Relaxed crystal structures

Nb8Ru (I4/mmm), relaxed in r2SCAN:
{"group": "I4/mmm", "cell": {"a": 9.791, "c": 3.273}, "sites": [["Nb", "8h", 0.3375, 0.3375, 0], ["Nb", "8i", 0.3306, 0, 0], ["Ru", "2a", 0, 0, 0]]}

Nb8Re (I4/mmm), relaxed in r2SCAN:
{"group": "I4/mmm", "cell": {"a": 9.86, "c": 3.253}, "sites": [["Nb", "8h", 0.3381, 0.3381, 0], ["Nb", "8i", 0.3326, 0, 0], ["Re", "2a", 0, 0, 0]]}

Nb8Os (I4/mmm), relaxed in r2SCAN:
{"group": "I4/mmm", "cell": {"a": 9.813, "c": 3.265}, "sites": [["Nb", "8h", 0.3375, 0.3375, 0], ["Nb", "8i", 0.331, 0, 0], ["Os", "2a", 0, 0, 0]]}

AuTl8 (I4/mmm), relaxed in r2SCAN:
{"group": "I4/mmm", "cell": {"a": 11.875, "c": 3.699}, "sites": [["Au", "2a", 0, 0, 0], ["Tl", "8h", 0.3505, 0.3505, 0], ["Tl", "8i", 0.334, 0, 0]]}

AuTl8 (I4/mmm), relaxed in PBEsol:
{"group": "I4/mmm", "cell": {"a": 11.604, "c": 3.671}, "sites": [["Au", "2a", 0, 0, 0], ["Tl", "8h", 0.3492, 0.3492, 0], ["Tl", "8i", 0.3335, 0, 0]]}

Nb8In (I4/mmm), relaxed in r2SCAN:
{"group": "I4/mmm", "cell": {"a": 9.912, "c": 3.382}, "sites": [["Nb", "8h", 0.329, 0.329, 0], ["Nb", "8i", 0.3344, 0, 0], ["In", "2a", 0, 0, 0]]}

Nb8Tc (I4/mmm), relaxed in r2SCAN:
{"group": "I4/mmm", "cell": {"a": 9.842, "c": 3.258}, "sites": [["Nb", "8h", 0.3383, 0.3383, 0], ["Nb", "8i", 0.3324, 0, 0], ["Tc", "2a", 0, 0, 0]]}

Nb7Mo2 (Immm), relaxed in r2SCAN:
{"group": "Immm", "cell": {"a": 9.802, "b": 9.847, "c": 3.248}, "sites": [["Nb", "2a", 0, 0, 0], ["Nb", "8n", 0.3291, 0.3368, 0], ["Mo", "4e", 0.3345, 0, 0], ["Nb", "4g", 0, 0.34, 0]]}
